Relaxed point defects in Cd3BeSe4 (P-43m)

Each is one defect in a periodic cell, named by the atoms that it adds and removes. Nearby atoms may have rearranged, and its site needn't be the most stable one. Unless it was free, the lattice is the bulk crystal's, which may come from another functional.

Sn in place of one Se atom (Be12Cd36Se47Sn, charge +1, atomic moments summing to 0.6 μB), relaxed in r2SCAN+rVV10:
96
Lattice="5.8545 11.709 5.8545 5.8545 5.8545 -11.709 -5.8545 11.709 -5.8545" pbc="T T T"
Sn 0.84 18.923 -16.366
Cd 0.012 14.684 -14.66
Cd 2.934 11.723 -14.624
Se 1.378 16.461 -13.252
Cd 2.902 14.725 -11.873
Be 0.025 17.586 -11.767
Be 5.885 11.617 -11.676
Be 0.009 11.745 -11.715
Cd 2.971 20.515 -11.672
Se 1.33 13.099 -10.466
Se 4.521 16.253 -10.461
Se 4.497 10.372 -10.39
Se -1.287 16.271 -10.428
Se 1.304 18.893 -10.441
Se 4.567 22.146 -10.373
Se 7.173 24.748 -10.384
Cd 2.883 11.771 -8.804
Cd 5.801 14.612 -8.841
Cd 0.004 14.658 -8.796
Cd 2.932 17.582 -8.832
Cd 5.861 20.5 -8.772
Cd 2.939 23.448 -8.763
Cd 5.728 9.005 -8.502
Se 10.206 18.843 -7.333
Se 4.478 7.14 -7.167
Se 1.343 10.375 -7.18
Se -1.276 12.976 -7.188
Se 4.543 13.002 -7.172
Se 7.117 16.215 -7.208
Se 1.339 16.256 -7.196
Se -1.304 18.827 -7.177
Se 4.546 18.86 -7.191
Se 1.317 22.099 -7.181
Se 7.156 22.134 -7.162
Se 4.57 24.774 -7.174
Se 7.241 10.503 -7.074
Be 11.342 17.377 -6.137
Cd 2.929 2.937 -5.856
Be 0.036 11.671 -5.881
Cd 8.68 14.538 -5.915
Cd 2.938 14.633 -5.87
Be 5.832 17.532 -5.886
Be 0.071 17.579 -5.888
Cd 2.98 20.524 -5.882
Cd 8.728 20.471 -5.87
Be 0.004 5.852 -5.811
Cd 2.869 8.743 -5.783
Be 5.834 11.728 -5.81
Cd -2.623 14.468 -5.518
Se -1.317 10.42 -4.559
Se 1.311 13.018 -4.568
Se 10.273 16.189 -4.591
Se 1.372 18.888 -4.584
Se 7.11 18.866 -4.571
Se 4.526 10.378 -4.547
Se 7.113 13.015 -4.488
Se -1.172 16.329 -4.474
Se 4.537 16.253 -4.548
Se 4.558 22.15 -4.541
Se 1.322 7.09 -4.443
Cd -2.762 12.107 -3.118
Cd 8.708 17.558 -2.963
Cd -0.002 20.446 -2.988
Cd 0.019 2.893 -2.914
Cd -0.035 8.776 -2.917
Cd 5.848 8.768 -2.932
Cd 2.923 11.721 -2.941
Cd 0.147 14.681 -2.879
Cd 5.827 14.661 -2.891
Cd 2.971 17.614 -2.925
Cd 5.839 20.499 -2.929
Cd 2.891 23.433 -2.942
Cd 2.908 5.704 -2.82
Se -1.273 7.11 -1.278
Se 1.307 10.394 -1.334
Se 4.539 13.003 -1.304
Se -1.229 13.097 -1.282
Se 1.395 16.313 -1.263
Se 7.152 16.269 -1.284
Se -1.28 18.878 -1.305
Se 4.567 18.901 -1.266
Se 1.249 22.107 -1.345
Se 1.386 4.256 -1.083
Cd 2.919 8.752 -0.05
Be 0.007 11.692 -0.026
Be 5.851 11.682 -0.02
Cd 2.971 14.637 0.03
Be 0.024 17.574 0.018
Cd 2.9 20.514 -0.002
Se 1.254 13.054 1.248
Se 1.309 7.134 1.289
Se 4.535 10.361 1.268
Se 7.153 13.015 1.278
Se 4.571 16.249 1.359
Cd 2.79 11.629 2.771
Cd 2.957 5.896 2.911

Sb in place of one Se atom (Be6Cd18SbSe23, charge +1, atomic moments summing to 1.1 μB), relaxed in r2SCAN+rVV10:
48
Lattice="-5.8545 -5.8545 5.8545 -5.8545 5.8545 5.8545 -5.8545 0 -11.709" pbc="T T T"
Se -7.176 1.308 -7.201
Se -10.409 -1.344 -7.143
Cd -8.634 -2.793 -5.858
Be -5.833 0.055 -5.88
Cd -8.804 2.923 -5.857
Be -11.701 -0.004 -5.839
Sb -10.478 -4.599 -4.623
Se -4.564 1.372 -4.579
Se -13.001 -1.346 -4.548
Se -7.084 -1.232 -4.511
Se -10.391 1.297 -4.538
Cd -3.003 -0.021 -3.007
Cd -11.711 2.922 -2.953
Cd -14.627 -0.031 -2.915
Cd -8.76 0.032 -2.919
Cd -11.707 -2.786 -2.772
Se -4.538 -1.302 -1.309
Se -13.027 1.313 -1.3
Se -7.15 1.324 -1.306
Se -10.413 4.572 -1.347
Se -10.35 -1.224 -1.231
Cd -8.743 -2.9 0.031
Be -5.85 -0.004 -0.005
Be -11.704 0.051 0.044
Cd -8.784 2.933 -0.025
Se -13.045 -1.286 1.302
Se -7.136 -1.295 1.334
Se -10.385 1.342 1.329
Se -4.536 1.288 1.304
Se -7.18 4.533 1.303
Cd -5.855 -2.958 2.915
Cd -11.715 -2.904 2.94
Cd -8.774 -0.003 2.93
Cd -2.951 -0.027 2.914
Cd -11.683 2.937 2.946
Cd -5.896 2.868 2.878
Cd -14.513 0.021 3.047
Se -7.248 -4.569 4.46
Se -10.389 -1.304 4.548
Se -4.578 4.484 4.488
Se -12.952 1.347 4.614
Se -7.156 1.283 4.558
Be -6.044 5.706 5.675
Cd -8.797 -2.949 5.841
Cd -8.836 2.865 5.821
Be -11.688 -0.027 5.887
Se -7.23 4.483 7.141
Se -10.384 1.269 7.195

Sb in place of one Se atom (Be6Cd18SbSe23, charge +3), relaxed in r2SCAN+rVV10:
48
Lattice="-5.8545 -5.8545 5.8545 -5.8545 5.8545 5.8545 -5.8545 0 -11.709" pbc="T T T"
Se -7.085 -1.037 -10.334
Se -7.382 1.444 -7.014
Cd -8.543 -2.582 -6.04
Be -11.752 -0.022 -5.798
Be -5.98 0.221 -5.826
Cd -8.979 3.075 -5.714
Se -4.49 1.36 -4.644
Se -12.953 -1.417 -4.514
Se -7.072 -1.202 -4.481
Se -10.456 1.299 -4.516
Sb -10.685 -5.549 -3.872
Cd -14.535 -0.077 -2.954
Cd -2.967 0.022 -3.027
Cd -11.702 -3.094 -2.878
Cd -8.83 0.008 -2.914
Cd -11.79 2.795 -2.912
Se -10.543 4.83 -1.541
Se -10.478 -1.288 -1.367
Se -7.093 1.285 -1.417
Se -4.459 -1.258 -1.294
Se -13.122 1.304 -1.219
Cd -8.82 -2.768 -0.015
Be -11.667 0.043 0
Be -5.844 0.011 -0.017
Cd -8.602 2.785 0.033
Se -7.188 4.596 1.221
Se -12.947 -1.34 1.278
Se -7.157 -1.238 1.295
Se -4.536 1.317 1.251
Se -10.379 1.382 1.259
Cd -5.866 -2.91 2.818
Cd -5.904 2.893 2.783
Cd -11.573 -2.951 2.887
Cd -8.766 0.047 2.918
Cd -11.61 2.99 2.915
Cd -3.098 0.152 3.064
Cd -13.883 -0.426 3.457
Se -7.229 -4.468 4.447
Se -4.61 4.519 4.4
Se -10.393 -1.248 4.518
Se -7.112 1.332 4.547
Se -4.64 -1.366 4.575
Se -12.865 1.517 4.695
Be -6.289 5.516 5.267
Cd -8.918 2.754 5.684
Cd -8.817 -2.868 5.859
Be -11.613 0.068 5.887
Se -10.323 1.275 7.257

Sb in place of one Se atom (Be6Cd18SbSe23, charge +2, atomic moments summing to 0.6 μB), relaxed in r2SCAN+rVV10:
48
Lattice="-5.8545 -5.8545 5.8545 -5.8545 5.8545 5.8545 -5.8545 0 -11.709" pbc="T T T"
Se -7.193 1.294 -7.241
Se -10.422 -1.412 -7.067
Cd -8.579 -2.92 -5.888
Be -5.819 0.048 -5.921
Be -11.663 -0.013 -5.822
Cd -8.712 2.929 -5.794
Sb -10.394 -4.876 -4.868
Se -7.076 -1.266 -4.587
Se -10.357 1.32 -4.573
Se -4.568 1.358 -4.622
Cd -8.689 0.047 -2.989
Cd -3.092 -0.039 -3.008
Cd -11.64 2.973 -3.001
Cd -14.564 0.059 -2.899
Cd -11.896 -2.656 -2.656
Se -12.866 1.313 -1.356
Se -10.36 4.625 -1.413
Se -10.24 -1.253 -1.303
Se -4.591 -1.326 -1.307
Se -7.141 1.329 -1.307
Se -16.212 -0.928 -0.901
Be -0.626 -0.112 -0.058
Cd -8.785 2.966 -0.071
Cd -8.709 -2.931 0.034
Be -11.574 0.037 -0.006
Be -5.871 -0.012 0.003
Se -12.873 -1.325 1.268
Se -10.323 1.349 1.313
Se -4.541 1.286 1.318
Se -7.196 4.567 1.328
Se -1.559 -1.448 1.366
Se -7.138 -1.301 1.354
Cd -6.11 2.74 2.754
Cd -8.753 0.009 2.948
Cd -11.685 2.929 2.892
Cd -5.879 -2.951 2.954
Cd -11.642 -2.944 2.963
Cd -3.059 -0.051 2.995
Cd -14.388 -0.036 2.961
Se -7.388 -4.527 4.448
Se -10.394 -1.27 4.549
Se -12.936 1.343 4.586
Se -7.147 1.321 4.623
Cd -8.961 2.81 5.835
Cd -8.859 -2.903 5.866
Be -11.693 -0.024 5.879
Se -7.166 -1.337 7.159
Se -10.443 1.224 7.263

Sb in place of one Se atom (Be12Cd36SbSe47, charge -1), relaxed in r2SCAN+rVV10:
96
Lattice="5.8545 11.709 5.8545 5.8545 5.8545 -11.709 -5.8545 11.709 -5.8545" pbc="T T T"
Cd 0.008 14.67 -14.639
Cd 2.94 17.613 -14.618
Se 1.301 16.242 -12.986
Cd 2.96 8.779 -11.701
Cd 2.915 14.628 -11.712
Be -0.018 17.546 -11.7
Cd 2.92 20.494 -11.746
Se 4.515 10.448 -10.406
Se 1.293 13.011 -10.423
Se -1.328 16.247 -10.387
Se 4.544 16.25 -10.401
Se 1.303 18.88 -10.416
Se 4.536 22.111 -10.404
Cd 2.959 5.884 -8.787
Cd 5.879 8.808 -8.766
Cd -2.933 11.735 -8.75
Cd 2.906 11.728 -8.791
Cd 0.002 14.63 -8.803
Cd 5.835 14.616 -8.79
Cd 2.928 17.583 -8.801
Cd 5.852 20.499 -8.782
Cd 2.931 23.432 -8.784
Se 1.319 10.393 -7.18
Se -1.265 13.014 -7.185
Se 7.144 16.238 -7.183
Se 1.322 16.259 -7.193
Se 4.552 18.872 -7.169
Se 1.309 22.113 -7.175
Se 7.169 22.102 -7.167
Se 4.549 24.73 -7.17
Se 4.526 7.161 -7.12
Se 7.143 10.444 -7.124
Se 4.531 13.018 -7.149
Cd 2.908 8.777 -5.853
Be 0.007 11.692 -5.87
Cd 2.914 14.641 -5.856
Cd 8.731 14.581 -5.876
Be 11.615 17.451 -5.943
Be 0.026 17.568 -5.878
Be 5.853 17.551 -5.861
Cd 2.943 20.51 -5.866
Be 5.848 23.406 -5.865
Cd -2.928 8.817 -5.846
Be 5.831 11.715 -5.826
Cd -2.914 14.661 -5.837
Se 1.286 7.159 -4.563
Se -1.28 10.39 -4.551
Sb -4.58 12.996 -4.581
Se 1.293 13.026 -4.55
Se 10.326 16.19 -4.571
Se -1.272 16.296 -4.569
Se 1.338 18.868 -4.585
Se 7.162 18.868 -4.56
Se 4.516 10.406 -4.531
Se 7.125 13.015 -4.515
Se 4.534 16.258 -4.545
Se 4.535 22.119 -4.541
Cd -0.017 20.436 -2.977
Cd 0.008 2.924 -2.898
Cd 2.916 5.876 -2.948
Cd -0.003 8.775 -2.939
Cd 5.852 8.786 -2.941
Cd 2.907 11.729 -2.924
Cd -0.04 14.639 -2.936
Cd 5.844 14.656 -2.91
Cd 2.924 17.577 -2.922
Cd 5.854 20.486 -2.937
Se 1.284 22.045 -1.381
Se 1.3 4.594 -1.341
Se -1.32 7.18 -1.321
Se 4.559 7.163 -1.323
Se 1.308 10.396 -1.309
Se -1.274 13.013 -1.273
Se 4.541 13.018 -1.303
Se 1.303 16.256 -1.32
Se 7.17 16.266 -1.319
Se -1.325 18.846 -1.326
Se 4.539 18.875 -1.307
Be -0.021 5.861 -0.02
Cd 2.919 8.763 -0.019
Be 0.009 11.701 0.01
Be 5.848 11.697 -0.001
Cd 2.925 14.646 -0.004
Cd 8.773 14.632 -0.002
Be -0.003 17.562 -0.003
Be 5.844 17.552 -0.008
Se 1.299 7.157 1.299
Se 4.528 10.383 1.291
Se 1.296 13.031 1.296
Se 7.15 13.013 1.306
Se 4.541 16.248 1.313
Se 1.3 18.885 1.299
Cd 2.91 5.819 2.909
Cd 2.89 11.706 2.89
Cd 2.918 17.578 2.918
Se 4.494 12.991 4.493

Sb in place of one Se atom (Be12Cd36SbSe47, atomic moments summing to 0.6 μB), relaxed in r2SCAN+rVV10:
96
Lattice="5.8545 11.709 5.8545 5.8545 5.8545 -11.709 -5.8545 11.709 -5.8545" pbc="T T T"
Sb 1.233 18.818 -16.244
Cd 0.02 14.658 -14.629
Cd 2.926 23.42 -14.609
Se 1.348 16.292 -13.053
Be 0.009 11.704 -11.709
Be 5.845 11.697 -11.687
Cd -2.908 14.621 -11.715
Cd 2.924 14.646 -11.722
Be 0.019 17.567 -11.723
Cd 2.933 20.481 -11.717
Se 4.475 10.458 -10.411
Se 1.286 13.05 -10.412
Se -1.297 16.248 -10.408
Se 4.547 16.243 -10.392
Se 1.313 18.871 -10.401
Se 4.551 22.106 -10.397
Cd 2.94 5.865 -8.782
Cd 0.017 8.764 -8.778
Cd 5.858 8.916 -8.776
Cd 2.894 11.764 -8.774
Cd -0.032 14.626 -8.768
Cd 5.842 14.61 -8.781
Cd 2.927 17.562 -8.78
Cd 0.001 20.481 -8.774
Cd 5.857 20.494 -8.771
Cd 2.941 23.42 -8.781
Se 4.57 7.173 -7.176
Se 1.336 10.384 -7.168
Se 1.314 16.237 -7.173
Se 7.156 16.233 -7.175
Se -1.287 18.849 -7.15
Se 4.558 18.859 -7.164
Se 1.326 22.098 -7.167
Se 7.175 22.112 -7.165
Se 4.567 24.725 -7.17
Se 7.168 10.441 -7.106
Se -1.305 12.987 -7.14
Se 4.542 13.01 -7.142
Cd -2.921 8.783 -5.852
Cd 2.943 8.752 -5.859
Cd 8.729 14.574 -5.867
Be 5.863 17.541 -5.857
Be 0.054 17.566 -5.855
Cd 2.964 20.502 -5.859
Cd 8.788 20.473 -5.867
Be 0.028 5.832 -5.833
Be 0.035 11.663 -5.846
Be 5.836 11.706 -5.811
Cd 2.933 14.64 -5.841
Cd -2.793 14.708 -5.781
Se -1.231 10.329 -4.553
Se 10.34 16.185 -4.559
Se 1.367 18.862 -4.564
Se 7.167 18.86 -4.555
Se 1.352 7.122 -4.53
Se 4.529 10.382 -4.527
Se 1.314 13.015 -4.539
Se 7.134 13.006 -4.506
Se -1.222 16.308 -4.479
Se 4.551 16.253 -4.535
Se 4.564 22.113 -4.529
Cd -0.003 20.429 -2.974
Cd 2.949 5.815 -2.897
Cd -2.917 5.869 -2.923
Cd 0.059 8.733 -2.906
Cd -2.768 11.739 -2.949
Cd 2.932 11.717 -2.917
Cd 0.054 14.632 -2.878
Cd 5.853 14.646 -2.903
Cd 2.962 17.579 -2.903
Cd 2.922 23.41 -2.921
Se 1.299 22.038 -1.365
Se 1.322 4.499 -1.266
Se -1.294 7.162 -1.298
Se 1.328 10.39 -1.3
Se -1.248 13.017 -1.256
Se 4.558 13.009 -1.293
Se 1.356 16.268 -1.278
Se 7.187 16.253 -1.304
Se -1.293 18.862 -1.295
Se 4.581 18.868 -1.279
Cd 2.935 8.758 -0.002
Be 0.028 11.685 0.027
Be 5.866 11.684 0.001
Cd 2.967 14.637 0.031
Be 0.017 17.557 0.018
Se 1.315 7.145 1.315
Se 4.55 10.378 1.301
Se 1.307 13.031 1.304
Se 7.177 13.005 1.3
Se 4.577 16.251 1.347
Se 1.319 18.88 1.319
Cd 2.89 11.684 2.882
Cd 5.873 14.597 2.943
Se 4.496 12.979 4.495
Be 5.737 11.557 5.738

Si in place of one Se atom (Be6Cd18Se23Si, charge +2), relaxed in r2SCAN+rVV10:
48
Lattice="-5.8545 -5.8545 5.8545 -5.8545 5.8545 5.8545 -5.8545 0 -11.709" pbc="T T T"
Se -7.112 -1.129 -10.272
Si -6.024 0.559 -8.762
Se -10.409 -1.558 -6.981
Se -7.45 1.156 -7.014
Be -11.687 -0.052 -5.829
Be -5.887 0.051 -5.779
Cd -8.884 3.146 -5.744
Cd -8.721 -3.098 -5.518
Se -10.312 1.303 -4.564
Se -4.586 1.461 -4.629
Se -12.849 -1.4 -4.474
Se -6.98 -1.353 -4.5
Cd -10.863 -3.026 -3.631
Cd -3.066 0.063 -3.059
Cd -8.711 -0.087 -2.946
Cd -14.473 -0.002 -2.95
Cd -11.569 2.855 -2.894
Se -10.436 5.008 -1.674
Se -10.429 -1.412 -1.453
Se -7.044 1.264 -1.417
Se -12.993 1.383 -1.299
Se -4.403 -1.29 -1.249
Cd -8.714 -2.849 -0.071
Be -11.672 -0.044 -0.135
Be -5.802 -0.001 -0.012
Cd -8.519 2.681 0.137
Se -10.383 1.306 1.24
Se -7.105 -1.276 1.315
Se -13.032 -1.168 1.289
Se -4.537 1.373 1.283
Se -7.218 4.596 1.265
Cd -14.485 0.788 2.409
Cd -5.821 -2.952 2.873
Cd -11.711 -2.8 2.895
Cd -8.749 0.027 2.914
Cd -5.879 2.979 2.876
Cd -3.35 -0.079 3.031
Cd -11.575 2.915 3.023
Se -7.266 -4.505 4.448
Se -10.342 -1.289 4.542
Se -12.974 1.315 4.548
Se -7.078 1.322 4.559
Be -6.256 5.606 5.43
Be -11.675 -0.007 5.805
Cd -8.822 2.782 5.822
Cd -8.719 -2.849 5.9
Se -10.355 1.224 7.21
Se -10.43 -1.207 10.346

Si in place of one Se atom (Be6Cd18Se23Si, charge +4), relaxed in r2SCAN+rVV10:
48
Lattice="-5.8545 -5.8545 5.8545 -5.8545 5.8545 5.8545 -5.8545 0 -11.709" pbc="T T T"
Se -6.971 -0.966 -10.229
Si -5.745 0.469 -8.808
Se -7.316 1.154 -7.167
Cd -8.463 -2.659 -6.053
Cd -8.901 3.073 -5.844
Be -5.928 0.085 -5.696
Se -12.965 -1.359 -4.56
Se -10.294 1.248 -4.643
Se -4.541 1.393 -4.618
Se -7.069 -1.291 -4.414
Cd -11.346 -2.85 -3.193
Cd -11.652 2.751 -3.059
Cd -14.547 -0.042 -2.968
Cd -2.991 0.031 -3.032
Cd -8.771 0.02 -2.886
Se -10.515 4.774 -1.542
Se -13.009 1.326 -1.354
Se -7.032 1.298 -1.44
Se -10.406 -1.291 -1.34
Se -4.395 -1.25 -1.236
Be -11.665 0.064 -0.05
Cd -8.76 -2.823 0.005
Be -5.823 0.02 -0.019
Cd -8.54 2.679 0.103
Se -13.01 -1.277 1.201
Se -7.23 4.599 1.219
Se -7.14 -1.225 1.294
Se -10.396 1.352 1.274
Se -4.563 1.38 1.269
Cd -5.901 -2.952 2.776
Cd -5.891 3.011 2.822
Cd -11.624 -2.846 2.868
Cd -8.742 0.041 2.93
Cd -3.356 -0.056 2.989
Cd -11.528 2.983 2.996
Cd -14.126 -0.175 3.201
Se -7.241 -4.475 4.438
Se -10.377 -1.25 4.511
Se -7.061 1.363 4.531
Se -4.668 -1.524 4.647
Se -12.886 1.472 4.647
Be -6.207 5.658 5.385
Cd -8.917 2.691 5.696
Cd -8.803 -2.883 5.823
Be -11.662 0.007 5.849
Be -5.868 -0.018 5.852
Se -10.371 1.228 7.223
Se -10.436 -1.229 10.324

Si in place of one Se atom (Be6Cd18Se23Si, charge +3, atomic moments summing to 0.5 μB), relaxed in r2SCAN+rVV10:
48
Lattice="-5.8545 -5.8545 5.8545 -5.8545 5.8545 5.8545 -5.8545 0 -11.709" pbc="T T T"
Se -6.997 -1.003 -10.229
Si -5.861 0.459 -8.754
Se -7.328 1.214 -7.114
Se -10.427 -1.556 -6.972
Be -11.702 -0.06 -5.824
Be -5.884 0.058 -5.773
Cd -8.91 3.143 -5.753
Cd -8.709 -3.038 -5.57
Se -10.306 1.289 -4.587
Se -4.602 1.462 -4.623
Se -12.883 -1.405 -4.484
Se -7.03 -1.326 -4.485
Cd -10.965 -2.959 -3.488
Cd -3.053 0.075 -3.07
Cd -14.501 -0.007 -2.969
Cd -8.707 -0.019 -2.905
Cd -11.579 2.815 -2.912
Se -10.394 4.909 -1.594
Se -10.408 -1.356 -1.415
Se -7.008 1.282 -1.409
Se -13.031 1.381 -1.308
Se -4.379 -1.266 -1.24
Be -11.7 -0.005 -0.12
Cd -8.726 -2.835 -0.034
Be -5.795 0.004 0.004
Cd -8.521 2.652 0.141
Se -10.408 1.322 1.247
Se -7.245 4.592 1.246
Se -7.113 -1.256 1.313
Se -13.067 -1.156 1.274
Se -4.53 1.356 1.311
Cd -14.501 0.7 2.515
Cd -5.887 2.996 2.85
Cd -5.84 -2.93 2.858
Cd -11.714 -2.772 2.891
Cd -8.755 0.035 2.909
Cd -11.557 2.964 3.013
Cd -3.321 -0.063 3.07
Se -7.273 -4.477 4.435
Se -10.354 -1.269 4.537
Se -7.059 1.322 4.547
Se -12.976 1.374 4.544
Be -6.224 5.659 5.39
Cd -8.938 2.652 5.693
Be -11.71 -0.021 5.8
Cd -8.763 -2.862 5.892
Se -10.409 1.205 7.217
Se -10.431 -1.209 10.326

Si in place of one Se atom (Be12Cd36Se47Si, charge -2), relaxed in r2SCAN+rVV10:
96
Lattice="5.8545 11.709 5.8545 5.8545 5.8545 -11.709 -5.8545 11.709 -5.8545" pbc="T T T"
Cd 2.787 17.768 -14.77
Cd 0.02 14.694 -14.628
Se 4.522 13.042 -13.04
Se 1.315 16.281 -12.995
Se 4.534 18.827 -13.027
Cd 2.903 20.483 -11.792
Cd 2.987 8.792 -11.688
Be 5.819 11.711 -11.742
Cd 2.896 14.645 -11.733
Be -0.037 17.528 -11.706
Be 5.836 17.554 -11.724
Be 5.845 23.416 -11.717
Be 5.828 29.215 -11.727
Se 4.552 10.443 -10.39
Se 1.29 13.009 -10.426
Se 7.149 13.005 -10.412
Se -1.339 16.234 -10.375
Se 4.536 16.244 -10.403
Se 1.297 18.875 -10.425
Se 4.521 22.094 -10.428
Cd 6.02 8.658 -8.915
Cd 2.987 5.892 -8.778
Cd 2.92 11.713 -8.81
Cd -0.013 14.61 -8.788
Cd 5.843 14.613 -8.789
Cd 2.925 17.587 -8.809
Cd 8.747 17.582 -8.815
Cd 5.846 20.5 -8.793
Cd 2.931 23.425 -8.798
Cd 8.763 23.427 -8.799
Cd -2.926 11.745 -8.719
Se 1.33 10.379 -7.19
Se 7.098 10.399 -7.171
Se -1.269 13.032 -7.15
Se 4.524 13.017 -7.157
Se 7.151 16.241 -7.181
Se 1.316 16.253 -7.196
Se 10.358 18.841 -7.203
Se 4.55 18.87 -7.169
Se 1.305 22.114 -7.176
Se 7.165 22.093 -7.168
Se 4.547 24.725 -7.182
Se 4.559 7.179 -7.124
Cd 2.921 8.757 -5.866
Be 0 11.674 -5.888
Be 5.831 11.69 -5.853
Cd 2.905 14.638 -5.852
Cd 8.741 14.582 -5.874
Be -0.003 17.543 -5.876
Be 5.862 17.553 -5.858
Cd 2.933 20.503 -5.863
Be 5.844 23.402 -5.867
Cd -2.919 8.841 -5.833
Cd -3.064 14.509 -5.694
Se 1.281 7.156 -4.564
Si -4.647 12.944 -4.646
Se 1.283 13.021 -4.555
Se 10.333 16.19 -4.575
Se -1.321 16.251 -4.61
Se 1.315 18.853 -4.587
Se 7.177 18.869 -4.558
Se -1.289 10.429 -4.535
Se 4.511 10.399 -4.535
Se 7.121 13 -4.537
Se 4.532 16.26 -4.547
Se 4.526 22.118 -4.538
Cd -0.026 8.791 -2.957
Cd -0.088 14.626 -2.95
Cd -2.958 17.489 -2.956
Cd -0.018 20.437 -2.965
Cd 0.019 2.936 -2.866
Cd 2.895 5.86 -2.932
Cd 5.854 8.782 -2.947
Cd 2.898 11.733 -2.926
Cd 5.846 14.649 -2.919
Cd 2.908 17.569 -2.921
Cd 5.846 20.476 -2.942
Se 1.278 22.044 -1.372
Se 1.315 4.589 -1.302
Se 4.549 7.162 -1.328
Se 1.303 10.39 -1.316
Se 4.539 13.016 -1.303
Se 1.277 16.238 -1.333
Se 7.169 16.264 -1.326
Se -1.34 18.831 -1.339
Se 4.526 18.871 -1.306
Cd 2.918 8.76 -0.009
Be 5.849 11.699 0.01
Cd 2.914 14.646 -0.008
Cd 8.766 14.622 -0.007
Be 5.84 17.547 -0.009
Se 4.527 10.387 1.299
Se 1.279 13.023 1.28
Se 7.151 13.014 1.324
Se 4.539 16.238 1.313
Se 1.294 18.89 1.294

Si in place of one Se atom (Be12Cd36Se47Si, atomic moments summing to 1 μB), relaxed in r2SCAN+rVV10:
96
Lattice="5.8545 11.709 5.8545 5.8545 5.8545 -11.709 -5.8545 11.709 -5.8545" pbc="T T T"
Si 1.17 18.765 -16.381
Cd 2.932 11.721 -14.626
Cd 0.003 14.661 -14.638
Cd 2.939 23.44 -14.622
Se 1.329 16.309 -13.065
Se 4.558 13.01 -13.003
Se 4.559 24.736 -13.002
Cd 2.936 8.774 -11.703
Be 0.009 11.717 -11.694
Be 5.865 11.687 -11.696
Cd 2.919 14.66 -11.738
Be 0.014 17.572 -11.716
Be 5.858 17.554 -11.702
Cd 2.95 20.514 -11.681
Be 5.868 23.427 -11.691
Se 4.583 10.357 -10.377
Se 1.315 13.035 -10.39
Se 7.165 13.018 -10.396
Se -1.305 16.263 -10.405
Se 4.531 16.261 -10.399
Se 1.313 18.887 -10.399
Se 7.143 18.893 -10.416
Se 4.561 22.134 -10.366
Se 7.172 24.741 -10.387
Cd 2.933 5.87 -8.786
Cd -0.002 8.789 -8.775
Cd 6.034 8.759 -8.787
Cd -2.94 11.725 -8.764
Cd 2.94 11.7 -8.784
Cd -0.022 14.636 -8.764
Cd 5.835 14.633 -8.788
Cd 2.929 17.579 -8.775
Cd 8.733 17.556 -8.825
Cd 0.002 20.494 -8.771
Cd 5.867 20.5 -8.76
Cd 2.936 23.447 -8.762
Se 4.583 7.177 -7.192
Se 1.303 10.408 -7.159
Se 4.544 13.015 -7.157
Se 1.319 16.248 -7.173
Se 7.148 16.249 -7.172
Se 4.551 18.879 -7.152
Se 10.34 18.858 -7.216
Se 1.318 22.117 -7.162
Se 7.181 10.436 -7.125
Se -1.34 13.033 -7.121
Se 7.18 22.12 -7.143
Se 4.569 24.749 -7.148
Cd 2.939 8.78 -5.87
Cd 8.737 14.603 -5.861
Be 11.598 17.485 -5.945
Be 0.02 17.565 -5.868
Cd 2.928 2.934 -5.849
Be 0.008 5.861 -5.838
Cd -2.935 8.807 -5.849
Be -0.009 11.716 -5.84
Be 5.836 11.71 -5.83
Cd 2.934 14.641 -5.85
Be 5.854 17.56 -5.848
Cd 2.94 20.509 -5.847
Cd -2.94 14.604 -5.659
Se 10.342 16.217 -4.555
Se 1.33 18.868 -4.565
Se 1.318 7.174 -4.532
Se 4.532 10.392 -4.531
Se -1.354 10.452 -4.523
Se 1.307 13.031 -4.539
Se 7.137 13.012 -4.519
Se -1.275 16.288 -4.525
Se 4.543 16.263 -4.531
Se 7.155 18.88 -4.541
Se 4.544 22.133 -4.524
Cd -2.958 11.941 -2.963
Cd -0.006 20.463 -2.962
Cd 0.002 2.917 -2.908
Cd 2.923 5.839 -2.907
Cd -0.028 8.803 -2.931
Cd 2.93 11.725 -2.921
Cd 0.027 14.661 -2.902
Cd 5.858 14.654 -2.909
Cd 2.941 17.593 -2.914
Se 1.29 22.079 -1.352
Se 1.33 4.498 -1.265
Se 4.549 7.16 -1.307
Se 1.308 10.406 -1.319
Se -1.278 13.043 -1.278
Se 4.554 13.025 -1.298
Se 1.339 16.28 -1.289
Se 7.177 16.277 -1.301
Se 4.556 18.893 -1.281
Cd 2.92 8.78 -0.015
Be 5.857 11.705 0.005
Cd 2.944 14.646 0.017
Se 4.534 10.395 1.301
Se 7.162 13.024 1.308
Se 4.562 16.263 1.334
